Relaxed structures: Ag(001) on PbO(001) (litharge structure)

The metal film is strained to fit the substrate, and the learned potential PET-MAD placed it. DFT then relaxed the substrate's upper half and the film's two nearest planes, with the rest of the film rigid.

The substrate's slab alone (36 O and 36 Pb atoms), relaxed in r2SCAN+rVV10:
72
Lattice="11.9366 0 0 0 11.9366 0 0 0 27.7464" pbc="T T F"
Pb 3.978 1.99 5.5
Pb 7.957 1.99 5.5
Pb 11.935 1.99 5.5
Pb 3.978 5.969 5.5
Pb 7.957 5.969 5.5
Pb 11.935 5.969 5.5
Pb 3.978 9.948 5.5
Pb 7.957 9.948 5.5
Pb 11.935 9.948 5.5
O 3.977 0.003 6.695
O 7.956 0.003 6.695
O 11.935 0.003 6.695
O 1.987 1.991 6.697
O 5.966 1.991 6.697
O 9.945 1.991 6.697
O 3.977 3.981 6.695
O 7.956 3.981 6.695
O 11.935 3.981 6.695
O 1.987 5.969 6.697
O 5.966 5.969 6.697
O 9.945 5.969 6.697
O 3.977 7.96 6.695
O 7.956 7.96 6.695
O 11.935 7.96 6.695
O 1.987 9.948 6.697
O 5.966 9.948 6.697
O 9.945 9.948 6.697
Pb 1.989 0 7.889
Pb 5.968 0 7.889
Pb 9.947 0 7.889
Pb 1.989 3.979 7.889
Pb 5.968 3.979 7.889
Pb 9.947 3.979 7.889
Pb 1.989 7.958 7.889
Pb 5.968 7.958 7.889
Pb 9.947 7.958 7.889
Pb 3.976 1.988 10.548
Pb 7.955 1.988 10.548
Pb 11.933 1.988 10.548
Pb 3.976 5.966 10.548
Pb 7.955 5.966 10.548
Pb 11.933 5.966 10.548
Pb 3.976 9.945 10.548
Pb 7.955 9.945 10.548
Pb 11.933 9.945 10.548
O 1.986 1.988 11.736
O 5.965 1.988 11.736
O 9.944 1.988 11.736
O 3.975 3.977 11.736
O 7.954 3.977 11.736
O 11.933 3.977 11.736
O 1.986 5.966 11.736
O 5.965 5.966 11.736
O 9.944 5.966 11.736
O 3.975 7.956 11.736
O 7.954 7.956 11.736
O 11.933 7.956 11.736
O 1.986 9.945 11.736
O 5.965 9.945 11.736
O 9.944 9.945 11.736
O 3.975 11.935 11.736
O 7.954 11.935 11.736
O 11.933 11.935 11.736
Pb 1.986 3.977 12.925
Pb 5.965 3.977 12.925
Pb 9.944 3.977 12.925
Pb 1.986 7.956 12.925
Pb 5.965 7.956 12.925
Pb 9.944 7.956 12.925
Pb 1.986 11.935 12.925
Pb 5.965 11.935 12.925
Pb 9.944 11.935 12.925

The strained film alone (68 Ag atoms), relaxed in r2SCAN+rVV10:
68
Lattice="11.9366 0 0 0 11.9366 0 0 0 27.7464" pbc="T T F"
Ag 5.171 0.381 15.21
Ag 7.98 1.083 15.21
Ag 10.789 1.785 15.21
Ag 1.661 2.487 15.21
Ag 4.469 3.189 15.21
Ag 7.278 3.892 15.21
Ag 10.086 4.594 15.21
Ag 0.958 5.296 15.21
Ag 3.767 5.998 15.21
Ag 6.576 6.7 15.21
Ag 9.384 7.403 15.21
Ag 0.256 8.105 15.21
Ag 3.065 8.807 15.21
Ag 5.874 9.509 15.21
Ag 8.682 10.211 15.21
Ag 11.491 10.913 15.21
Ag 2.363 11.615 15.21
Ag 9.736 0.03 17.198
Ag 0.608 0.733 17.198
Ag 3.417 1.435 17.198
Ag 6.225 2.137 17.198
Ag 9.034 2.839 17.198
Ag 11.843 3.541 17.198
Ag 2.715 4.243 17.198
Ag 5.523 4.946 17.198
Ag 8.332 5.648 17.198
Ag 11.141 6.35 17.198
Ag 2.013 7.052 17.198
Ag 4.821 7.754 17.198
Ag 7.63 8.456 17.198
Ag 10.438 9.158 17.198
Ag 1.31 9.861 17.198
Ag 4.119 10.563 17.198
Ag 6.928 11.265 17.198
Ag 5.174 0.384 19.241
Ag 7.983 1.086 19.241
Ag 10.792 1.788 19.241
Ag 1.664 2.49 19.241
Ag 4.472 3.192 19.241
Ag 7.281 3.895 19.241
Ag 10.09 4.597 19.241
Ag 0.962 5.299 19.241
Ag 3.77 6.001 19.241
Ag 6.579 6.703 19.241
Ag 9.387 7.405 19.241
Ag 0.259 8.107 19.241
Ag 3.068 8.81 19.241
Ag 5.877 9.512 19.241
Ag 8.685 10.214 19.241
Ag 11.494 10.916 19.241
Ag 2.366 11.618 19.241
Ag 9.739 0.033 21.279
Ag 0.611 0.735 21.279
Ag 3.419 1.437 21.279
Ag 6.228 2.139 21.279
Ag 9.036 2.841 21.279
Ag 11.845 3.544 21.279
Ag 2.717 4.246 21.279
Ag 5.526 4.948 21.279
Ag 8.334 5.65 21.279
Ag 11.143 6.352 21.279
Ag 2.015 7.054 21.279
Ag 4.823 7.756 21.279
Ag 7.632 8.459 21.279
Ag 10.441 9.161 21.279
Ag 1.313 9.863 21.279
Ag 4.121 10.565 21.279
Ag 6.93 11.267 21.279
